Relaxed structures: R-3m Bi2Te3(0001) on F-43m AlSb(111)B

4 cells of Bi2Te3(0001) on 4 of AlSb(111)B, with [11-20] along [10-1]; the film is strained by −0.8% and −0.8% in the plane and +0.9% along its normal. The learned potential PET-MAD placed the film on the substrate, for up to three pairs of terminations. DFT then relaxed up to 6 Å on each side of the interface, with the rest of the substrate held and the rest of the film rigid, and the same atoms of each slab alone.

The interface (28 Al, 24 Bi, 28 Sb and 36 Te atoms), relaxed in r2SCAN+rVV10:
116
Lattice="8.7189 0 0 4.3594 7.5508 0 0 0 69.12" pbc="T T F"
Sb 10.891 6.286 6.595
Al 10.909 4.05 8.299
Al 8.96 7.42 8.29
Al 12.831 7.411 8.282
Sb 2.174 1.255 8.822
Al 6.553 3.778 9.221
Sb 6.543 1.227 9.519
Sb 4.341 5.056 9.518
Sb 8.758 5.059 9.52
Al 2.177 1.258 11.786
Al 6.54 1.268 12.153
Al 4.367 5.029 12.155
Al 8.71 5.028 12.156
Sb 4.359 2.517 12.935
Sb 8.719 2.517 12.935
Sb 6.539 6.292 12.935
Sb 10.899 6.292 12.935
Al 4.359 2.517 15.604
Al 8.719 2.517 15.604
Al 6.539 6.292 15.604
Al 10.899 6.292 15.604
Sb 0 0 16.494
Sb 4.359 0 16.494
Sb 2.18 3.775 16.494
Sb 6.539 3.775 16.494
Al 0 0 19.164
Al 4.359 0 19.164
Al 2.18 3.775 19.164
Al 6.539 3.775 19.164
Sb 2.18 1.258 20.054
Sb 6.539 1.258 20.054
Sb 4.359 5.034 20.054
Sb 8.719 5.034 20.054
Al 2.18 1.258 22.723
Al 6.539 1.258 22.723
Al 4.359 5.034 22.723
Al 8.719 5.034 22.723
Sb 4.359 2.517 23.613
Sb 8.719 2.517 23.613
Sb 6.539 6.292 23.613
Sb 10.899 6.292 23.613
Al 4.372 2.521 26.277
Al 8.705 2.523 26.278
Al 6.541 6.272 26.279
Al 10.906 6.294 26.289
Sb 6.538 3.771 27.147
Sb 0.035 0.017 27.177
Sb 4.336 0.011 27.165
Sb 2.18 3.744 27.164
Al 10.893 4.494 29.712
Al 9.342 7.178 29.712
Al 12.429 7.169 29.718
Al 6.531 3.763 29.795
Sb 8.634 4.979 30.95
Sb 6.527 1.336 30.959
Sb 4.427 4.974 30.957
Te 4.368 2.498 33.758
Te 8.758 2.496 33.782
Te 6.561 6.298 33.783
Te 10.925 6.283 33.778
Bi 2.212 3.774 35.503
Bi 6.569 3.766 35.508
Bi 4.386 7.541 35.517
Bi 8.757 7.541 35.502
Te 2.208 1.249 37.587
Te 6.561 1.258 37.564
Te 4.394 5.014 37.564
Te 8.73 5.015 37.555
Bi 4.384 2.504 39.614
Bi 8.744 2.504 39.614
Bi 6.564 6.279 39.614
Bi 10.923 6.279 39.614
Te 2.204 3.763 41.349
Te 6.564 3.763 41.349
Te 4.384 7.538 41.349
Te 8.744 7.538 41.349
Te 2.204 1.246 44.389
Te 6.564 1.246 44.389
Te 4.384 5.021 44.389
Te 8.744 5.021 44.389
Bi 4.384 2.504 46.124
Bi 8.744 2.504 46.124
Bi 6.564 6.279 46.124
Bi 10.923 6.279 46.124
Te 2.204 3.763 48.181
Te 6.564 3.763 48.181
Te 4.384 7.538 48.181
Te 8.744 7.538 48.181
Bi 2.204 1.246 50.238
Bi 6.564 1.246 50.238
Bi 4.384 5.021 50.238
Bi 8.744 5.021 50.238
Te 4.384 2.504 51.973
Te 8.744 2.504 51.973
Te 6.564 6.279 51.973
Te 10.923 6.279 51.973
Te 2.204 3.763 55.013
Te 6.564 3.763 55.013
Te 4.384 7.538 55.013
Te 8.744 7.538 55.013
Bi 2.204 1.246 56.748
Bi 6.564 1.246 56.748
Bi 4.384 5.021 56.748
Bi 8.744 5.021 56.748
Te 4.387 2.5 58.8
Te 8.747 2.5 58.8
Te 6.567 6.276 58.8
Te 10.927 6.276 58.8
Bi 2.211 3.758 60.877
Bi 6.571 3.758 60.877
Bi 4.391 7.533 60.877
Bi 8.75 7.533 60.877
Te 2.212 1.24 62.601
Te 6.571 1.24 62.601
Te 4.391 5.016 62.601
Te 8.751 5.016 62.601

The strained slab of R-3m Bi2Te3(0001) alone (24 Bi and 36 Te atoms), relaxed in r2SCAN+rVV10:
60
Lattice="8.7189 0 0 4.3594 7.5508 0 0 0 43.2" pbc="T T F"
Te 4.356 2.481 7.187
Te 8.716 2.481 7.187
Te 6.536 6.256 7.187
Te 10.895 6.256 7.187
Bi 2.183 3.743 8.91
Bi 6.542 3.743 8.91
Bi 4.362 7.518 8.91
Bi 8.722 7.518 8.91
Te 2.179 1.224 10.971
Te 6.538 1.224 10.971
Te 4.359 4.999 10.971
Te 8.718 4.999 10.971
Bi 4.364 2.485 13.032
Bi 8.723 2.485 13.032
Bi 6.544 6.26 13.032
Bi 10.903 6.26 13.032
Te 2.184 3.743 14.767
Te 6.544 3.743 14.767
Te 4.364 7.519 14.767
Te 8.723 7.519 14.767
Te 2.184 1.226 17.807
Te 6.544 1.226 17.807
Te 4.364 5.002 17.807
Te 8.723 5.002 17.807
Bi 4.364 2.485 19.542
Bi 8.723 2.485 19.542
Bi 6.544 6.26 19.542
Bi 10.903 6.26 19.542
Te 2.184 3.743 21.599
Te 6.544 3.743 21.599
Te 4.364 7.519 21.599
Te 8.723 7.519 21.599
Bi 2.184 1.226 23.656
Bi 6.544 1.226 23.656
Bi 4.364 5.002 23.656
Bi 8.723 5.002 23.656
Te 4.364 2.485 25.391
Te 8.723 2.485 25.391
Te 6.544 6.26 25.391
Te 10.903 6.26 25.391
Te 2.184 3.743 28.431
Te 6.544 3.743 28.431
Te 4.364 7.519 28.431
Te 8.723 7.519 28.431
Bi 2.184 1.226 30.166
Bi 6.544 1.226 30.166
Bi 4.364 5.002 30.166
Bi 8.723 5.002 30.166
Te 4.367 2.481 32.217
Te 8.727 2.481 32.217
Te 6.547 6.256 32.217
Te 10.906 6.256 32.217
Bi 2.191 3.738 34.294
Bi 6.55 3.738 34.294
Bi 4.371 7.514 34.294
Bi 8.73 7.514 34.294
Te 2.191 1.221 36.019
Te 6.551 1.221 36.019
Te 4.371 4.997 36.019
Te 8.731 4.997 36.019
